Relaxed structures: P21/m MoTe2(001) on P-3m1 MgI2(0001)

2 cells of MoTe2(001) on 3 of MgI2(0001), with [1-10] along [1-100]; the film is strained by +2.9% and −1.5% in the plane and −1.1% along its normal. The learned potential PET-MAD placed the film on the substrate, for up to three pairs of terminations. DFT then relaxed up to 6 Å on each side of the interface, with the rest of the substrate held and the rest of the film rigid, and the same atoms of each slab alone.

The interface (18 I, 9 Mg, 8 Mo and 16 Te atoms), relaxed in r2SCAN+rVV10:
51
Lattice="0 7.1972 0 -6.233 -3.5986 0 0 0 44.8" pbc="T T F"
I -2.08 1.196 6.713
I -4.158 4.794 6.713
I -0.003 4.794 6.713
Mg -4.16 -0.006 8.367
Mg -2.083 3.593 8.367
Mg -0.005 7.192 8.367
I -4.16 2.395 10.028
I -0.005 2.395 10.028
I -2.083 5.993 10.028
I -4.155 -2.399 13.548
I -2.078 1.2 13.548
I 0 4.798 13.548
Mg -4.155 0 15.214
Mg 0 0 15.214
Mg -2.078 3.599 15.214
I -2.078 -1.2 16.879
I -4.155 2.399 16.879
I 0 2.399 16.879
I -6.189 1.218 20.355
I -2.038 1.221 20.359
I -4.112 4.819 20.356
Mg -4.124 0.028 22.021
Mg -6.174 3.627 22.016
Mg -2.032 3.607 22.019
I -2.026 6.022 23.643
I -6.183 -1.182 23.698
I -4.11 2.428 23.703
Te -3.568 -2.022 27.237
Te -0.432 -0.214 27.239
Te -3.576 1.617 27.825
Te -0.468 3.424 27.82
Mo -4.81 3.76 29.175
Mo -1.702 5.563 29.162
Mo -4.386 -0.609 29.387
Mo -1.258 1.194 29.387
Te -5.617 1.535 30.706
Te -2.493 3.335 30.708
Te -5.636 -2.026 31.324
Te -2.519 -0.227 31.318
Te -4.178 2.65 34.191
Te -1.062 4.449 34.191
Te -4.163 -0.971 34.805
Te -1.047 0.828 34.805
Mo -6.053 2.292 36.127
Mo -2.936 4.091 36.127
Mo -3.365 1.252 36.338
Mo -0.248 3.051 36.338
Te -5.248 -2.688 37.697
Te -2.132 -0.889 37.697
Te -5.232 0.89 38.277
Te -2.115 2.689 38.277

The strained slab of P21/m MoTe2(001) alone (8 Mo and 16 Te atoms), relaxed in r2SCAN+rVV10:
24
Lattice="0 7.1972 0 -6.233 -3.5986 0 0 0 24" pbc="T T F"
Te -3.535 -1.995 6.394
Te -0.417 -0.198 6.396
Te -3.556 1.643 6.981
Te -0.441 3.439 6.98
Mo -4.789 3.783 8.328
Mo -1.674 5.579 8.328
Mo -4.356 -0.586 8.546
Mo -1.241 1.21 8.546
Te -5.589 1.557 9.87
Te -2.473 3.352 9.872
Te -5.614 -2.004 10.481
Te -2.495 -0.209 10.483
Te -4.184 2.719 13.393
Te -1.068 4.518 13.393
Te -4.17 -0.902 14.008
Te -1.053 0.897 14.008
Mo -6.059 2.361 15.329
Mo -2.942 4.16 15.329
Mo -3.371 1.321 15.541
Mo -0.255 3.12 15.541
Te -5.255 -2.619 16.899
Te -2.138 -0.82 16.899
Te -5.238 0.959 17.48
Te -2.122 2.758 17.48

The interface (18 I, 9 Mg, 8 Mo and 16 Te atoms), relaxed in r2SCAN+rVV10:
51
Lattice="0 7.1972 0 -6.233 -3.5986 0 0 0 44.8" pbc="T T F"
I -2.08 1.196 6.706
I -4.158 4.794 6.706
I -0.003 4.794 6.706
Mg -4.16 -0.006 8.36
Mg -2.083 3.593 8.36
Mg -0.005 7.192 8.36
I -4.16 2.395 10.02
I -0.005 2.395 10.02
I -2.083 5.993 10.02
I -4.155 -2.399 13.54
I -2.078 1.2 13.54
I 0 4.798 13.54
Mg -4.155 0 15.206
Mg 0 0 15.206
Mg -2.078 3.599 15.206
I -2.078 -1.2 16.872
I -4.155 2.399 16.872
I 0 2.399 16.872
I -6.215 1.2 20.36
I -2.06 1.209 20.358
I -4.138 4.802 20.356
Mg -4.146 0.009 22.018
Mg -6.202 3.611 22.018
Mg -2.059 3.592 22.024
I -2.057 -1.188 23.649
I -6.208 -1.202 23.703
I -4.136 2.406 23.697
Te -3.507 4.943 27.243
Te -0.372 6.749 27.239
Te -3.473 1.311 27.822
Te -0.364 3.116 27.832
Mo -5.363 -2.628 29.176
Mo -2.238 -0.829 29.165
Mo -5.79 1.74 29.393
Mo -2.682 3.538 29.394
Te -4.556 -0.405 30.711
Te -1.446 1.395 30.713
Te -4.544 3.168 31.328
Te -1.429 4.97 31.325
Te -6.189 -1.163 34.193
Te -3.072 0.637 34.193
Te -6.216 2.471 34.798
Te -3.1 4.27 34.798
Mo -4.326 -0.796 36.133
Mo -1.21 1.003 36.133
Mo -3.892 2.048 36.335
Mo -0.775 3.848 36.335
Te -5.123 4.182 37.702
Te -2.007 5.981 37.702
Te -5.139 0.61 38.276
Te -2.022 2.409 38.276

The strained slab of P21/m MoTe2(001) alone (8 Mo and 16 Te atoms), relaxed in r2SCAN+rVV10:
24
Lattice="0 7.1972 0 -6.233 -3.5986 0 0 0 24" pbc="T T F"
Te -3.485 4.944 6.397
Te -0.367 6.74 6.392
Te -3.465 1.315 6.984
Te -0.35 3.11 6.983
Mo -5.349 -2.632 8.325
Mo -2.228 -0.827 8.326
Mo -5.783 1.736 8.55
Mo -2.664 3.54 8.552
Te -4.546 -0.41 9.867
Te -1.429 1.396 9.871
Te -4.534 3.169 10.483
Te -1.419 4.974 10.486
Te -6.218 -1.101 13.396
Te -3.101 0.699 13.396
Te -3.129 4.332 14.002
Te -0.012 6.131 14.002
Mo -4.355 -0.734 15.336
Mo -1.239 1.065 15.336
Mo -3.921 2.11 15.538
Mo -0.804 3.91 15.538
Te -5.152 -2.953 16.905
Te -2.036 -1.154 16.905
Te -5.168 0.672 17.48
Te -2.051 2.471 17.48
